Relaxed surfaces of Er2Tb2Fe2NiCuC4 (P-4m2)

Miller indices refer to the conventional cell with roughly a = 7.3 Å, c = 6.8 Å. A slab's termination, or an adsorbate's site, needn't be the most stable one. Unless it was free, the lattice is the bulk crystal's, which may come from another functional.

A (001) slab (16 C, 4 Cu, 8 Er, 8 Fe, 4 Ni and 8 Tb atoms, net moment 2.2 μB), relaxed in r2SCAN:
48
Lattice="7.3262 0 0 0 7.3262 0 0 0 29.0922" pbc="T T F"
Tb 5.407 1.991 7.95
Tb 1.919 5.335 7.95
Fe 0 0 9.375
Fe 3.663 0 9.389
C 3.687 1.834 9.496
C 7.144 1.823 9.459
Cu 0 3.663 9.509
Ni 3.663 3.663 9.512
C 0.182 5.504 9.459
C 3.639 5.492 9.496
Er 1.776 1.838 10.998
Er 5.55 5.488 10.998
Er 5.46 1.811 11.216
Er 1.866 5.515 11.216
Fe 0 0 12.837
C 1.812 0.033 12.799
Cu 3.663 0 12.807
C 1.832 3.64 12.781
Fe 0 3.663 12.788
Ni 3.663 3.663 12.773
C 5.494 3.686 12.781
C 5.514 7.293 12.799
Tb 1.842 1.839 14.514
Tb 5.484 5.487 14.514
Tb 5.487 1.842 14.578
Tb 1.839 5.484 14.578
Fe 0 0 16.255
Fe 3.663 0 16.304
C 3.686 1.832 16.311
C 7.293 1.812 16.294
Cu 0 3.663 16.285
Ni 3.663 3.663 16.319
C 0.033 5.514 16.294
C 3.64 5.494 16.311
Er 1.811 1.866 17.876
Er 5.515 5.46 17.876
Er 5.488 1.776 18.094
Er 1.838 5.55 18.094
Cu 3.663 0 19.584
C 1.823 0.182 19.633
C 1.834 3.639 19.596
Ni 3.663 3.663 19.581
C 5.492 3.687 19.596
C 5.504 7.144 19.633
Fe 0 0 19.717
Fe 0 3.663 19.704
Tb 1.991 1.919 21.142
Tb 5.335 5.407 21.142

A (001) slab (16 C, 4 Cu, 8 Er, 8 Fe, 4 Ni and 8 Tb atoms, net moment 0.1 μB), relaxed in r2SCAN with the first 24 atoms held:
48
Lattice="7.3262 0 0 0 7.3262 0 0 0 27.3477" pbc="T T F"
Cu 3.663 0 11.032
Fe 0 3.663 11.043
Ni 3.663 3.663 11.028
Fe 0 0 11.057
C 1.811 0 11.052
C 5.515 0 11.052
C 1.833 3.663 11.052
C 5.494 3.663 11.052
Tb 1.836 1.836 12.802
Tb 5.49 1.836 12.802
Tb 1.836 5.49 12.802
Tb 5.49 5.49 12.802
Fe 0 0 14.546
Fe 3.663 0 14.56
C 0 1.811 14.551
C 3.663 1.833 14.551
Cu 0 3.663 14.571
Ni 3.663 3.663 14.575
C 0 5.515 14.551
C 3.663 5.494 14.551
Er 1.837 1.837 16.23
Er 5.489 1.837 16.23
Er 1.837 5.489 16.23
Er 5.489 5.489 16.23
Fe 3.663 0 7.599
C 3.663 1.863 7.774
Cu 0 3.663 7.848
C 3.663 5.463 7.774
C 0 1.766 7.9
Ni 3.663 3.663 7.893
C 0 5.561 7.9
Fe 0 0 8.123
Er 1.888 1.869 9.345
Er 5.438 1.869 9.345
Er 1.888 5.458 9.345
Er 5.438 5.458 9.345
Cu 3.663 0 17.934
C 1.831 3.663 17.95
C 5.496 3.663 17.95
Fe 0 0 17.961
C 1.824 0 17.952
C 5.502 0 17.952
Fe 0 3.663 17.967
Ni 3.663 3.663 18.028
Tb 1.793 1.832 19.543
Tb 5.533 1.832 19.543
Tb 1.793 5.495 19.543
Tb 5.533 5.495 19.543

A (201) slab (32 C, 8 Cu, 16 Er, 16 Fe, 8 Ni and 16 Tb atoms, net moment 0.3 μB), relaxed in r2SCAN with the first 40 atoms held:
96
Lattice="7.3262 0 0 0 15.5466 0 0 0 27.4865" pbc="T T F"
Fe 0 1.11 11.748
C 0 4.929 11.735
C 3.663 4.938 11.716
C 0 12.721 11.699
C 3.663 12.711 11.718
C 1.811 1.114 11.75
Cu 3.663 1.132 11.76
C 5.515 1.114 11.75
Fe 0 8.896 11.755
C 1.833 8.888 11.751
Ni 3.663 8.909 11.762
C 5.494 8.888 11.751
Tb 1.836 6.484 12.537
Tb 5.49 6.484 12.537
Tb 1.836 14.252 12.546
Tb 5.49 14.252 12.546
Fe 0 4.08 13.335
Fe 3.663 4.067 13.328
Cu 0 11.831 13.323
Ni 3.663 11.827 13.321
Er 1.837 1.729 14.162
Er 5.489 1.729 14.162
Er 1.837 9.508 14.152
Er 5.489 9.508 14.152
C 0 3.222 14.93
C 3.663 3.211 14.949
C 3.663 10.986 14.947
Fe 0 7.157 14.979
C 1.811 7.161 14.981
Cu 3.663 7.179 14.991
C 5.515 7.161 14.981
C 0 10.976 14.966
Fe 0 14.943 14.986
C 1.833 14.935 14.981
C 5.494 14.935 14.981
Ni 3.663 14.956 14.993
Tb 1.836 4.753 15.777
Tb 5.49 4.753 15.777
Tb 1.836 12.531 15.768
Tb 5.49 12.531 15.768
Er 1.809 13.027 7.846
Er 5.517 13.027 7.846
Er 1.834 5.266 7.877
Er 5.492 5.266 7.877
C 0 6.702 8.393
C 0 14.46 8.39
C 3.663 6.662 8.482
C 3.663 14.421 8.455
Fe 0 2.956 8.608
C 1.836 2.957 8.571
C 5.49 2.957 8.571
Fe 0 10.747 8.605
C 1.804 10.717 8.557
C 5.522 10.717 8.557
Cu 3.663 10.766 8.612
Ni 3.663 2.991 8.657
Tb 1.817 0.509 9.208
Tb 5.509 0.509 9.208
Tb 1.809 8.257 9.231
Tb 5.517 8.257 9.231
Cu 0 5.826 10.102
Ni 3.663 5.807 10.122
Fe 0 13.634 10.089
Fe 3.663 13.587 10.099
Er 1.833 3.468 10.953
Er 5.493 3.468 10.953
Er 1.826 11.241 10.963
Er 5.5 11.241 10.963
Cu 0 2.37 16.598
Ni 3.663 2.41 16.596
Fe 0 10.137 16.613
Fe 3.663 10.171 16.59
Er 1.841 0.027 17.318
Er 5.485 0.027 17.318
Er 1.832 7.767 17.344
Er 5.494 7.767 17.344
C 3.663 1.532 18.248
C 1.836 5.435 18.245
C 5.49 5.435 18.245
Ni 3.663 5.457 18.184
C 3.663 9.322 18.224
C 1.813 13.251 18.23
Cu 3.663 13.291 18.224
C 5.514 13.251 18.23
C 0 1.544 18.334
Fe 0 5.51 18.334
C 0 9.315 18.34
Fe 0 13.337 18.326
Tb 1.846 3.039 18.928
Tb 5.48 3.039 18.928
Tb 1.815 10.837 18.881
Tb 5.511 10.837 18.881
Ni 3.663 7.89 19.285
Cu 0 7.741 19.41
Fe 0 0.144 19.512
Fe 3.663 0.305 19.55

A (100) slab (32 C, 8 Cu, 16 Er, 16 Fe, 8 Ni and 16 Tb atoms), relaxed in r2SCAN with the first 48 atoms held:
96
Lattice="7.3262 0 0 0 13.7122 0 0 0 28.2066" pbc="T T F"
C 0 1.679 11.338
C 0 8.535 11.338
Er 1.837 0 11.365
Er 5.489 0 11.365
C 3.663 1.678 11.36
Tb 1.836 3.428 11.364
Tb 5.49 3.428 11.364
Er 1.837 6.856 11.365
Er 5.489 6.856 11.365
C 3.663 8.534 11.36
Tb 1.836 10.284 11.364
Tb 5.49 10.284 11.364
Cu 0 1.658 13.19
Ni 3.663 1.655 13.19
Fe 0 5.187 13.19
C 1.833 5.178 13.19
Ni 3.663 5.202 13.19
C 5.494 5.178 13.19
Cu 0 8.515 13.19
Ni 3.663 8.511 13.19
Fe 0 12.043 13.19
C 1.833 12.034 13.19
C 5.494 12.034 13.19
Ni 3.663 12.058 13.19
Er 1.837 0 15.016
Er 5.489 0 15.016
C 0 1.679 15.043
C 3.663 1.678 15.021
Tb 1.836 3.428 15.017
Tb 5.49 3.428 15.017
Er 1.837 6.856 15.016
Er 5.489 6.856 15.016
C 0 8.535 15.043
C 3.663 8.534 15.021
Tb 1.836 10.284 15.017
Tb 5.49 10.284 15.017
Fe 0 1.684 16.854
Fe 3.663 1.669 16.854
Fe 0 5.173 16.854
C 1.811 5.177 16.854
Cu 3.663 5.198 16.854
C 5.515 5.177 16.854
Fe 0 8.54 16.854
Fe 3.663 8.525 16.854
Fe 0 12.029 16.854
C 1.811 12.034 16.854
C 5.515 12.034 16.854
Cu 3.663 12.054 16.854
C 0 1.675 7.609
C 0 8.531 7.609
C 3.663 1.701 7.677
Tb 1.807 3.351 7.735
Tb 5.519 3.351 7.735
C 3.663 8.557 7.677
Tb 1.807 10.207 7.735
Tb 5.519 10.207 7.735
Er 1.816 0.091 7.754
Er 5.511 0.091 7.754
Er 1.816 6.947 7.754
Er 5.511 6.947 7.754
Fe 0 1.705 9.499
Fe 3.663 1.677 9.523
Fe 0 5.149 9.477
C 1.813 5.191 9.463
Cu 3.663 5.201 9.456
C 5.514 5.191 9.463
Fe 3.663 8.533 9.523
Fe 0 8.561 9.499
Fe 0 12.005 9.477
C 1.813 12.047 9.463
C 5.514 12.047 9.463
Cu 3.663 12.057 9.456
Er 1.824 0.024 18.592
Er 5.503 0.024 18.592
Er 1.824 6.88 18.592
Er 5.503 6.88 18.592
C 3.663 1.735 18.657
C 0 1.775 18.722
C 0 8.631 18.722
C 3.663 8.591 18.657
Tb 1.816 3.483 18.821
Tb 5.511 3.483 18.821
Tb 1.816 10.339 18.821
Tb 5.511 10.339 18.821
Ni 3.663 1.082 20.299
Ni 3.663 5.391 20.342
Ni 3.663 7.939 20.3
Ni 3.663 12.248 20.342
Cu 0 1.063 20.463
C 1.854 5.369 20.464
C 5.473 5.369 20.464
Cu 0 7.919 20.463
C 1.854 12.225 20.464
C 5.473 12.225 20.464
Fe 0 5.473 20.579
Fe 0 12.329 20.579
